Relaxed structures from a DFT study of interstitial H in amorphous InGaZnO4 of low density (4.75 g/cm³)

They can include metastable forms and reference structures, such as a clean host or a free molecule. Learned potentials proposed many of the starting structures, and made any amorphous part.

A periodic cell (Ga24HIn24O96Zn24, charge +1), relaxed in HSE06:
169
Lattice="13.6523 0 0 0 13.6523 0 0 0 13.6523" pbc="T T T"
Zn 7.856 5.093 0.151
In 11.008 9.572 0.175
O 6.093 0.545 0.252
In 12.808 12.804 0.303
O 9.743 5.061 0.577
O 1.715 6.513 0.639
O 11.499 7.676 0.637
O 12.631 10.754 0.651
In 2.06 1.859 0.831
O 8.841 9.58 0.813
O 6.696 3.915 1.141
O 7.536 6.966 1.056
Zn 9.431 13.372 1.138
Ga 0.589 5.173 1.217
In 5.356 7.734 1.159
Ga 7.469 10.774 1.306
O 11.323 0.021 1.512
O 4.119 2.088 1.484
O 3.534 8.773 1.483
O 1.728 3.759 1.557
Zn 4.968 0.193 1.775
Ga 2.043 7.772 1.931
O 0.447 8.608 2.047
O 3.711 12.46 2.109
O 8.357 12.039 2.229
O 6.115 9.94 2.266
Ga 13.587 10.4 2.29
Zn 10.716 1.79 2.415
Ga 9.849 4.966 2.376
In 4.026 10.469 2.549
O 13.577 12.373 2.457
O 9.012 0.985 2.6
In 12.298 7.621 2.626
O 13.407 5.806 2.734
Zn 8.361 7.162 2.745
O 1.685 1.283 2.863
Ga 6.516 4.325 2.884
O 10.738 3.572 3.033
O 1.796 10.706 3.016
In 1.89 12.9 3.019
In 3.386 3.309 3.106
O 10.397 6.629 3.055
O 5.579 7.455 3.211
O 6.208 0.329 3.281
O 4.786 4.863 3.338
O 8.121 5.202 3.323
O 12.136 9.752 3.316
O 2.471 6.734 3.443
Zn 12.024 13.083 3.351
Ga 7.934 13.404 3.391
O 12.32 1.448 3.718
Zn 6.695 9.02 3.858
Ga 4.218 6.548 4.042
In 0.575 2.331 4.289
O 6.857 3.162 4.301
O 8.388 8.092 4.361
Ga 5.907 1.612 4.499
H 11.82 1.734 4.496
O 1.993 3.83 4.477
In 0.891 5.621 4.499
O 4.111 1.997 4.664
O 3.816 10.04 4.672
Zn 11.267 3.96 4.827
Ga 2.097 10.649 4.867
O 13.164 4.032 5.135
In 10.219 7.094 5.13
O 12.264 7.467 5.087
Zn 12.555 9.541 5.145
O 2.134 12.519 5.093
O 8.191 12.95 5.146
O 11.406 12.755 5.181
In 7.922 4.593 5.502
O 4.084 7.218 5.749
O 6.372 9.472 5.692
O 9.971 5.048 5.764
O 0.79 9.884 5.773
Ga 9.745 12.316 5.865
O 0.273 1.042 5.981
Ga 4.622 9.012 6.017
O 5.907 0.941 6.222
Zn 7.518 7.851 6.222
O 11.37 2.541 6.352
O 0.971 6.331 6.407
Ga 4.21 1.761 6.518
In 11.939 0.571 6.626
O 6.936 6.035 6.604
Ga 1.567 13.454 6.566
O 9.424 7.848 6.84
O 9.495 10.799 6.798
Zn 13.198 3.316 6.898
In 7.551 0.142 7.123
O 9.725 0.111 7.146
O 8.201 3.305 7.11
O 12.18 9.469 7.066
In 13.034 7.454 7.153
Zn 7.605 10.264 7.181
O 2.81 0.951 7.342
O 4.968 3.168 7.392
In 2.589 7.315 7.423
Zn 10.08 3.569 7.497
O 3.849 9.032 7.671
In 0.46 10.288 7.838
O 0.829 12.361 7.814
O 6.978 11.978 7.887
Ga 6.682 3.044 8.104
O 6.94 8.638 8.149
O 0.94 8.342 8.266
In 10.897 10.513 8.383
O 0.452 3.041 8.478
O 11.594 6.599 8.456
Ga 9.937 7.449 8.493
O 2.85 5.684 8.619
In 6.782 6.512 8.648
O 12.161 0.601 8.719
Zn 4.184 4.371 8.688
O 7.215 1.433 8.828
Zn 1.919 1.698 8.947
Zn 10.206 0.092 8.991
O 11.203 3.753 9.046
Zn 1.363 4.669 9.21
Zn 5.159 8.998 9.165
O 6.218 4.452 9.273
O 12.765 10.915 9.325
O 8.764 6.336 9.394
O 10.111 8.959 9.511
Zn 12.52 2.408 9.64
O 2.963 3.147 9.73
O 10.015 11.917 9.652
Ga 11.715 5.338 9.829
In 6.649 11.721 9.839
In 13.329 12.787 9.761
O 5.418 7.21 10.017
O 1.154 0.439 10.274
O 13.472 5.23 10.341
O 5.089 10.498 10.393
O 9.871 0.871 10.675
In 7.924 1.337 10.802
Ga 9.343 9.641 11.019
O 7.759 10.455 11.039
O 6.713 13.322 11.131
Zn 6.405 4.187 11.178
Ga 9.039 6.312 11.208
O 13.356 2.608 11.447
O 10.764 5.737 11.392
Ga 3.14 3.257 11.527
In 10.363 12.619 11.607
Zn 5.692 6.964 11.838
O 12.421 13.024 11.846
Ga 0.777 1.161 11.907
Ga 0.144 4.356 11.93
O 1.983 4.624 12.029
O 7.468 5.705 11.965
O 9.111 8.004 12.022
Zn 6.003 10.156 12.038
O 7.294 2.736 12.084
O 10.499 10.543 12.128
O 4.762 3.704 12.175
O 2.469 1.835 12.437
Ga 7.015 12.985 12.912
O 6.285 8.544 13.015
O 8.869 13.132 13.013
Zn 3.006 5.805 13.113
Zn 11.301 5.935 13.352
O 4.721 6.395 13.375
O 13.017 4.91 13.489
Ga 8.05 8.242 13.49
O 6.456 11.373 13.539
O 0.646 0.528 13.645
In 5.742 2.53 13.598

A periodic cell (Ga24HIn24O96Zn24, charge -1), relaxed in r2SCAN:
169
Lattice="13.6523 0 0 0 13.6523 0 0 0 13.6523" pbc="T T T"
Zn 7.817 5.291 0.158
In 10.994 9.546 0.249
O 6.204 0.551 0.277
In 12.777 12.817 0.27
O 9.719 5.101 0.548
O 1.738 6.525 0.644
O 11.622 7.659 0.61
O 12.661 10.756 0.639
In 2.083 1.833 0.809
O 8.818 9.606 0.77
O 7.554 7.162 0.911
O 6.709 3.989 1.091
Ga 0.607 5.173 1.214
In 5.395 7.713 1.177
Zn 9.498 13.351 1.221
O 1.837 3.801 1.435
Ga 7.468 10.772 1.354
O 4.15 2.058 1.46
O 3.55 8.756 1.498
O 11.367 0.022 1.564
Zn 5.006 0.194 1.75
Ga 2.062 7.763 1.959
O 0.482 8.63 2.095
O 3.734 12.486 2.121
O 6.11 9.91 2.298
Ga 13.605 10.433 2.282
O 8.356 12.011 2.308
Ga 9.819 4.967 2.356
O 13.625 12.39 2.455
Zn 8.478 7.311 2.553
In 12.341 7.608 2.618
In 4.029 10.473 2.56
O 9.03 0.957 2.672
O 13.401 5.758 2.726
Zn 10.753 1.732 2.758
Ga 6.481 4.392 2.838
O 1.668 1.352 2.875
O 10.397 6.678 2.947
O 10.743 3.603 3.033
O 1.831 10.73 3.017
In 3.304 3.255 3.105
In 1.917 12.957 3.067
O 8.08 5.303 3.231
O 5.558 7.396 3.244
O 12.098 9.788 3.249
O 6.2 0.34 3.29
O 4.719 4.832 3.322
Zn 12.091 13.109 3.385
Ga 7.916 13.39 3.439
O 2.425 6.719 3.481
Zn 6.694 8.928 3.844
O 12.218 1.345 4.03
Ga 4.174 6.506 4.061
O 6.857 3.207 4.236
O 8.418 8.111 4.283
In 0.398 2.327 4.394
O 1.869 3.798 4.444
Ga 5.919 1.66 4.482
In 0.805 5.602 4.548
O 4.099 1.984 4.64
O 3.794 9.997 4.694
Zn 11.158 3.832 4.885
Ga 2.08 10.634 4.873
In 10.231 7.107 5.035
O 12.307 7.489 4.988
Zn 12.455 9.623 5.085
O 2.184 12.497 5.135
O 11.386 12.596 5.179
O 8.132 12.929 5.196
O 13.051 4.102 5.29
In 7.916 4.656 5.454
O 9.923 5.132 5.627
O 6.362 9.424 5.678
O 0.693 9.948 5.735
O 4.053 7.184 5.774
Ga 9.714 12.307 5.884
O 0.328 0.967 6.03
Ga 4.616 8.963 6.018
O 5.919 0.997 6.214
Zn 7.596 7.878 6.219
In 11.895 0.714 6.271
Ga 4.196 1.767 6.495
O 11.15 2.616 6.467
O 0.988 6.353 6.452
O 6.92 6.1 6.582
Ga 1.591 13.415 6.619
O 9.364 10.731 6.699
O 9.484 7.853 6.803
O 8.091 3.34 7.046
O 12.078 9.477 6.992
Zn 12.833 3.636 7.147
In 13.029 7.512 7.074
Zn 7.47 10.295 7.117
O 9.69 0.007 7.234
In 7.485 0.062 7.187
O 4.883 3.24 7.324
O 2.864 0.903 7.366
In 2.571 7.38 7.469
O 3.906 9.032 7.704
Zn 9.896 3.281 7.8
In 0.28 10.365 7.803
O 0.912 12.339 7.926
Ga 6.594 3.027 8.033
O 6.942 11.914 7.996
O 7.022 8.648 8.192
O 0.887 8.45 8.25
In 10.652 10.439 8.3
O 0.575 3.137 8.38
O 11.672 6.589 8.392
Ga 9.968 7.321 8.432
O 12.193 0.787 8.581
Zn 4.198 4.436 8.693
O 2.895 5.781 8.698
In 6.799 6.494 8.651
O 6.979 1.394 8.803
O 11.571 3.876 8.831
Zn 10.268 0.888 8.875
Zn 1.956 1.767 8.868
H 9.438 2.364 9.114
O 12.428 11.135 9.147
O 6.197 4.44 9.244
Zn 1.415 4.715 9.17
Zn 5.241 9.01 9.178
O 8.803 6.223 9.362
O 10.246 8.77 9.5
Zn 12.768 2.448 9.588
O 3.01 3.173 9.717
In 13.227 12.925 9.663
Ga 11.862 5.404 9.816
O 9.409 11.296 9.885
O 5.428 7.204 10.024
In 7.222 11.399 9.979
O 1.106 0.537 10.196
O 5.344 10.523 10.343
O 13.606 5.345 10.373
O 9.772 0.504 10.651
In 7.863 1.224 10.684
Ga 9.508 9.544 10.99
Zn 6.467 4.142 11.139
Ga 9.098 6.246 11.199
O 6.882 13.099 11.165
O 13.414 2.67 11.436
O 10.832 5.629 11.35
Ga 3.188 3.244 11.514
O 7.819 9.949 11.591
In 10.34 12.414 11.563
Zn 5.618 6.9 11.848
O 12.393 12.996 11.775
Ga 0.818 1.194 11.871
Ga 0.211 4.414 11.943
O 7.475 5.68 11.902
O 7.315 2.642 12.002
O 2.049 4.595 12.089
O 9.3 7.864 12.083
Zn 5.809 10.249 12.134
O 10.72 10.408 12.09
O 4.814 3.694 12.151
O 2.534 1.788 12.402
O 6.057 8.551 12.981
Ga 7.109 12.94 12.974
O 8.958 12.886 13.14
Ga 7.934 8.518 13.162
Zn 3.085 5.647 13.287
Zn 11.288 5.948 13.346
O 13.031 4.93 13.487
O 4.804 6.252 13.457
O 0.636 0.538 13.594
In 5.81 2.534 13.584
O 6.367 11.395 13.641

A periodic cell (Ga24HIn24O96Zn24, charge -1), relaxed in HSE06:
169
Lattice="13.6523 0 0 0 13.6523 0 0 0 13.6523" pbc="T T T"
Zn 7.825 5.291 0.161
In 11.002 9.547 0.235
O 6.171 0.553 0.264
In 12.778 12.815 0.264
O 9.723 5.1 0.559
O 1.721 6.523 0.65
O 11.612 7.672 0.62
O 12.649 10.766 0.64
In 2.064 1.829 0.828
O 8.818 9.619 0.762
O 7.545 7.168 0.905
O 6.7 3.985 1.089
Ga 0.6 5.169 1.227
In 5.385 7.717 1.156
Zn 9.504 13.353 1.229
Ga 7.464 10.776 1.351
O 4.128 2.062 1.468
O 1.795 3.777 1.466
O 3.546 8.76 1.498
O 11.379 0.018 1.553
Zn 4.995 0.199 1.763
Ga 2.056 7.766 1.956
O 0.478 8.631 2.085
O 3.731 12.473 2.133
O 6.104 9.931 2.302
Ga 13.6 10.43 2.276
O 8.347 12.019 2.299
Ga 9.831 4.963 2.365
O 13.63 12.377 2.46
Zn 8.472 7.286 2.552
In 12.338 7.619 2.622
In 4.024 10.467 2.564
O 9.055 0.942 2.697
Zn 10.774 1.737 2.739
O 13.41 5.781 2.739
Ga 6.487 4.384 2.837
O 1.664 1.322 2.878
O 10.401 6.676 2.946
O 10.761 3.603 3.027
O 1.829 10.721 3.022
In 3.316 3.256 3.106
In 1.917 12.938 3.066
O 8.085 5.288 3.22
O 5.547 7.402 3.211
O 6.218 0.365 3.282
O 4.728 4.827 3.321
O 12.11 9.78 3.252
Zn 12.103 13.116 3.384
Ga 7.922 13.386 3.446
O 2.432 6.709 3.463
Zn 6.685 8.931 3.84
O 12.239 1.348 4.025
Ga 4.178 6.508 4.042
O 6.859 3.215 4.247
O 8.403 8.097 4.276
In 0.417 2.31 4.391
O 1.874 3.784 4.43
Ga 5.927 1.665 4.489
In 0.824 5.583 4.54
O 4.114 2.001 4.65
O 3.791 9.999 4.692
Zn 11.184 3.832 4.883
Ga 2.08 10.637 4.874
In 10.214 7.104 5.027
O 12.269 7.512 5.004
Zn 12.469 9.619 5.094
O 2.183 12.496 5.132
O 11.373 12.63 5.196
O 8.125 12.907 5.196
O 13.079 4.083 5.292
In 7.92 4.648 5.461
O 9.918 5.126 5.585
O 6.354 9.418 5.675
O 0.696 9.968 5.747
O 4.049 7.187 5.751
Ga 9.709 12.322 5.903
O 0.34 0.956 6.024
Ga 4.609 8.96 6.011
O 5.919 0.975 6.207
Zn 7.583 7.864 6.214
In 11.919 0.724 6.261
O 0.977 6.399 6.408
Ga 4.206 1.753 6.499
O 11.17 2.608 6.469
O 6.923 6.082 6.585
Ga 1.599 13.403 6.623
O 9.382 10.749 6.729
O 9.477 7.832 6.794
O 12.089 9.487 7.011
O 8.096 3.352 7.056
In 13.021 7.524 7.072
Zn 7.474 10.293 7.113
In 7.465 0.044 7.194
O 9.641 0.022 7.237
Zn 12.851 3.623 7.152
O 4.898 3.211 7.341
O 2.868 0.897 7.366
In 2.562 7.371 7.456
O 3.893 9.012 7.69
Zn 9.906 3.274 7.796
In 0.289 10.361 7.814
O 0.923 12.328 7.93
Ga 6.609 3.029 8.046
O 6.941 11.903 8.008
O 0.888 8.446 8.239
O 7.014 8.635 8.171
In 10.669 10.45 8.317
O 0.581 3.124 8.398
O 11.675 6.61 8.401
Ga 9.969 7.337 8.429
O 12.195 0.772 8.584
O 2.884 5.757 8.649
In 6.805 6.495 8.644
Zn 4.2 4.419 8.692
O 6.997 1.394 8.803
O 11.583 3.89 8.831
Zn 10.268 0.861 8.871
Zn 1.97 1.757 8.884
H 9.454 2.36 9.121
O 12.445 11.143 9.147
O 6.203 4.441 9.246
Zn 1.423 4.701 9.204
Zn 5.234 9.008 9.167
O 8.799 6.247 9.36
O 10.23 8.788 9.494
Zn 12.76 2.45 9.593
O 3.013 3.171 9.739
In 13.233 12.923 9.668
Ga 11.864 5.415 9.817
O 9.411 11.307 9.893
O 5.432 7.197 10.004
In 7.215 11.407 9.986
O 1.105 0.523 10.215
O 5.346 10.522 10.338
O 13.6 5.337 10.388
O 9.761 0.5 10.649
In 7.865 1.221 10.683
Ga 9.499 9.56 10.988
Zn 6.475 4.135 11.143
Ga 9.095 6.259 11.191
O 6.887 13.103 11.166
O 10.826 5.645 11.342
O 13.413 2.662 11.447
Ga 3.191 3.239 11.535
O 7.81 9.959 11.573
In 10.326 12.423 11.573
Zn 5.64 6.927 11.834
O 12.376 12.982 11.782
Ga 0.82 1.191 11.882
O 7.481 5.678 11.9
O 7.314 2.627 11.997
Ga 0.204 4.404 11.954
O 2.044 4.595 12.08
O 9.284 7.877 12.072
Zn 5.803 10.259 12.135
O 10.7 10.417 12.099
O 4.822 3.672 12.157
O 2.519 1.799 12.427
O 6.068 8.565 12.983
Ga 7.104 12.953 12.976
O 8.951 12.918 13.139
Zn 3.052 5.713 13.234
Ga 7.938 8.526 13.168
Zn 11.289 5.95 13.348
O 4.774 6.294 13.422
O 13.032 4.927 13.495
O 0.638 0.526 13.597
In 5.817 2.531 13.584
O 6.376 11.405 13.636

A periodic cell (Ga24HIn24O96Zn24, charge -1), relaxed in r2SCAN:
169
Lattice="13.6523 0 0 0 13.6523 0 0 0 13.6523" pbc="T T T"
In 5.693 2.553 0.031
Zn 7.894 4.913 0.086
In 12.861 12.734 0.199
O 6.125 0.558 0.28
O 13.023 10.657 0.318
In 11.122 9.671 0.47
O 9.759 4.942 0.586
O 1.708 6.519 0.62
O 11.511 7.641 0.575
In 2.054 1.864 0.79
O 8.856 9.566 0.885
O 7.565 6.913 1.03
Zn 9.467 13.488 1.054
O 6.61 3.972 1.21
Ga 0.604 5.144 1.196
In 5.411 7.663 1.158
Ga 7.481 10.765 1.32
O 11.342 13.502 1.448
O 4.112 2.024 1.53
O 1.799 3.775 1.519
O 3.583 8.693 1.519
Zn 5.049 0.173 1.835
Ga 2.103 7.685 1.983
Ga 0.041 10.324 2.065
O 8.359 12.118 2.126
O 3.784 12.456 2.133
O 0.536 8.525 2.264
O 6.13 9.898 2.275
O 13.631 12.284 2.326
Ga 9.884 4.805 2.39
O 9.019 1.057 2.534
In 12.288 7.541 2.567
O 11.925 9.697 2.619
In 4.042 10.435 2.565
O 13.393 5.719 2.716
Zn 8.425 7.071 2.695
O 1.641 1.291 2.842
Zn 10.787 1.557 2.901
O 1.863 10.701 2.903
In 1.899 12.897 2.946
Ga 6.511 4.284 2.97
O 10.396 6.503 3.019
O 10.825 3.455 3.093
In 3.342 3.168 3.205
O 5.59 7.323 3.221
Zn 11.981 12.785 3.218
O 6.268 0.292 3.369
O 8.145 5.138 3.351
O 2.494 6.563 3.434
Ga 8.025 13.43 3.375
O 4.769 4.731 3.488
Zn 6.697 8.886 3.813
O 12.184 0.963 4.143
Ga 4.223 6.443 4.085
In 0.346 2.204 4.261
O 8.383 8.026 4.325
O 6.919 3.115 4.376
O 1.875 3.666 4.502
In 0.87 5.498 4.481
O 11.252 11.571 4.473
Ga 5.982 1.564 4.621
O 3.685 9.979 4.686
O 4.168 1.916 4.763
Ga 1.967 10.639 4.784
Zn 11.15 3.766 4.938
O 12.139 7.769 4.867
Zn 12.164 9.866 4.857
O 2.111 12.523 5.044
O 13.069 3.98 5.143
In 10.19 7.058 5.087
O 8.506 13.048 5.108
O 0.459 10.075 5.522
In 7.906 4.641 5.553
O 6.286 9.431 5.602
Ga 9.882 11.908 5.595
O 9.966 5.045 5.803
O 4.01 7.184 5.759
Ga 4.557 8.977 6.004
O 0.398 1.154 6.109
Zn 7.539 7.899 6.241
O 0.837 6.399 6.323
In 12.034 0.654 6.445
O 6.03 0.947 6.367
O 11.275 2.593 6.546
Ga 1.65 13.483 6.549
Ga 4.311 1.718 6.634
O 6.871 6.086 6.622
O 9.194 10.635 6.691
O 9.412 7.778 6.832
Zn 13.167 3.362 6.937
In 12.913 7.644 6.945
O 11.947 9.576 6.944
O 10.843 12.748 6.987
In 7.818 0.066 7.111
Zn 7.329 10.345 7.089
O 8.164 3.421 7.23
O 2.884 0.921 7.42
In 2.472 7.392 7.384
O 4.962 3.212 7.477
Zn 10.032 3.672 7.637
In 0.172 10.445 7.643
O 3.829 9.045 7.676
O 0.81 12.426 7.765
O 6.811 12.016 7.852
O 0.832 8.531 8.054
O 6.882 8.695 8.098
Ga 6.649 3.298 8.217
In 10.671 10.745 8.246
O 11.624 6.734 8.446
O 0.404 3.118 8.52
Ga 9.961 7.587 8.514
O 2.758 5.772 8.595
Zn 10.021 0.195 8.718
O 12.056 0.772 8.687
Zn 4.113 4.483 8.694
In 6.739 6.651 8.685
H 7.919 1.564 8.915
Zn 1.863 1.77 8.902
O 11.173 3.891 9.135
Zn 1.307 4.725 9.206
Zn 5.155 9.183 9.155
O 12.54 11.089 9.217
O 6.083 4.672 9.359
O 8.758 6.461 9.398
O 7.286 2.076 9.469
O 10.119 9.113 9.519
O 9.616 12.037 9.625
In 13.249 12.94 9.608
Zn 12.375 2.437 9.67
O 2.923 3.22 9.695
Ga 11.753 5.48 9.829
In 7.139 11.782 9.844
O 5.389 7.406 10.063
O 1.144 0.495 10.211
O 5.364 10.667 10.331
O 13.497 5.352 10.38
O 10.022 0.959 10.568
O 6.872 13.432 11.128
Zn 6.433 4.196 11.215
Ga 9.049 6.358 11.205
Ga 9.52 9.665 11.163
O 7.924 10.479 11.255
In 8.235 1.433 11.359
O 13.325 2.652 11.426
O 10.774 5.782 11.402
Ga 3.131 3.249 11.492
In 10.412 12.676 11.503
Zn 5.712 7.001 11.836
O 12.47 13.122 11.753
Ga 0.716 1.168 11.857
Ga 0.142 4.381 11.92
O 1.995 4.623 12.041
O 7.476 5.754 11.963
Zn 6.093 10.15 11.986
O 4.787 3.611 12.126
O 9.187 8.016 12.068
O 10.588 10.659 12.306
O 2.45 1.825 12.387
O 7.429 2.975 12.395
Ga 6.995 12.976 12.899
O 8.867 13.418 12.91
O 6.319 8.561 13.037
Zn 3.024 5.777 13.137
Zn 11.277 5.93 13.356
O 4.752 6.34 13.351
O 13.011 4.897 13.49
Ga 8.098 8.236 13.515
O 0.626 0.559 13.612
O 6.465 11.378 13.554

A periodic cell (Ga24HIn24O96Zn24, charge -1), relaxed in HSE06:
169
Lattice="13.6523 0 0 0 13.6523 0 0 0 13.6523" pbc="T T T"
In 5.696 2.553 0.039
Zn 7.902 4.918 0.09
In 12.874 12.748 0.206
O 6.097 0.564 0.297
O 13.025 10.679 0.271
In 11.126 9.671 0.42
O 11.501 7.647 0.549
O 9.765 4.94 0.598
O 1.686 6.53 0.62
In 2.045 1.877 0.809
O 8.836 9.561 0.894
O 7.556 6.917 1.018
In 5.393 7.666 1.145
Zn 9.466 13.498 1.059
O 6.623 3.956 1.216
Ga 0.589 5.151 1.197
Ga 7.476 10.763 1.326
O 11.348 13.501 1.442
O 4.101 2.043 1.546
O 1.761 3.772 1.53
O 3.575 8.7 1.52
Zn 5.04 0.187 1.872
Ga 2.09 7.696 1.977
Ga 0.021 10.322 2.021
O 8.339 12.133 2.108
O 3.777 12.454 2.138
O 0.527 8.539 2.256
O 6.118 9.931 2.289
O 13.63 12.265 2.318
Ga 9.897 4.811 2.4
In 12.271 7.569 2.545
O 11.903 9.701 2.526
O 9.046 1.035 2.572
In 4.032 10.438 2.564
O 13.39 5.754 2.712
Zn 8.426 7.063 2.683
O 1.63 1.265 2.84
Zn 10.816 1.567 2.89
O 1.862 10.698 2.903
In 1.892 12.881 2.936
Ga 6.527 4.283 2.972
O 10.401 6.514 3.014
O 10.831 3.461 3.102
In 3.369 3.174 3.216
O 5.578 7.34 3.194
Zn 11.981 12.766 3.222
O 8.155 5.134 3.348
O 6.292 0.31 3.383
O 2.496 6.562 3.414
Ga 8.038 13.412 3.392
O 4.784 4.739 3.478
Zn 6.683 8.904 3.817
O 12.2 0.948 4.148
Ga 4.223 6.452 4.062
In 0.369 2.177 4.262
O 8.365 8.018 4.312
O 6.927 3.136 4.394
O 1.886 3.656 4.477
In 0.88 5.481 4.451
O 11.236 11.523 4.459
Ga 6.013 1.574 4.637
O 3.694 9.992 4.684
O 4.201 1.929 4.771
Ga 1.977 10.647 4.777
Zn 11.179 3.788 4.944
O 12.108 7.813 4.87
Zn 12.191 9.879 4.923
O 2.11 12.528 5.032
O 13.103 3.95 5.124
In 10.175 7.084 5.073
O 8.507 12.994 5.116
In 7.93 4.641 5.562
O 6.291 9.419 5.62
O 0.494 10.077 5.553
Ga 9.907 11.892 5.622
O 4.01 7.192 5.732
O 9.974 5.07 5.769
Ga 4.555 8.984 6.001
O 0.412 1.141 6.11
Zn 7.515 7.877 6.234
O 0.822 6.413 6.269
O 6.055 0.935 6.371
In 12.05 0.671 6.451
Ga 4.335 1.701 6.636
O 11.305 2.605 6.555
O 6.88 6.062 6.633
Ga 1.668 13.471 6.551
O 9.396 7.786 6.822
O 9.222 10.67 6.773
Zn 13.209 3.35 6.926
In 12.918 7.642 6.941
O 11.995 9.576 6.982
O 10.906 12.747 6.964
In 7.821 0.003 7.12
Zn 7.369 10.313 7.15
O 8.184 3.431 7.24
In 2.469 7.361 7.346
O 2.903 0.912 7.414
O 4.983 3.19 7.48
Zn 10.049 3.64 7.662
O 3.795 9.025 7.657
In 0.251 10.418 7.675
O 0.869 12.402 7.775
O 6.745 11.991 7.861
O 0.848 8.486 8.047
O 6.831 8.674 8.109
Ga 6.665 3.285 8.215
In 10.758 10.74 8.284
O 11.615 6.744 8.435
O 0.432 3.115 8.518
O 2.76 5.741 8.54
Ga 9.956 7.608 8.501
Zn 10.055 0.144 8.743
O 12.091 0.763 8.698
Zn 4.123 4.46 8.692
In 6.742 6.639 8.687
H 7.921 1.537 8.903
Zn 1.891 1.76 8.918
O 11.184 3.901 9.155
Zn 1.319 4.724 9.226
Zn 5.085 9.119 9.171
O 12.65 11.058 9.237
O 7.283 2.04 9.447
O 6.102 4.655 9.355
O 8.751 6.485 9.389
O 10.117 9.12 9.519
In 13.28 12.928 9.608
Zn 12.401 2.444 9.666
O 2.945 3.213 9.715
O 9.831 12.02 9.668
Ga 11.747 5.502 9.83
In 6.793 11.829 9.858
O 5.375 7.354 10.061
O 1.157 0.487 10.228
O 13.488 5.349 10.382
O 5.172 10.611 10.391
O 9.995 0.965 10.577
Ga 9.438 9.757 11.103
O 7.815 10.527 11.097
Zn 6.439 4.184 11.218
Ga 9.037 6.413 11.194
O 6.79 13.452 11.156
In 8.212 1.417 11.347
O 13.341 2.648 11.434
O 10.758 5.831 11.389
Ga 3.137 3.25 11.511
In 10.441 12.717 11.531
Zn 5.728 6.997 11.844
O 12.488 13.141 11.771
Ga 0.722 1.162 11.87
Ga 0.144 4.378 11.919
O 1.995 4.636 12.017
O 7.488 5.751 11.959
O 9.11 8.086 12.018
Zn 6.062 10.15 12.007
O 4.792 3.603 12.143
O 10.487 10.687 12.323
O 2.442 1.844 12.412
O 7.419 2.947 12.386
Ga 6.983 12.996 12.925
O 8.843 13.446 12.908
O 6.308 8.562 13.045
Zn 2.987 5.83 13.105
Zn 11.276 5.926 13.344
O 4.721 6.365 13.343
O 13.012 4.895 13.482
Ga 8.089 8.246 13.517
O 6.488 11.377 13.541
O 0.643 0.558 13.625
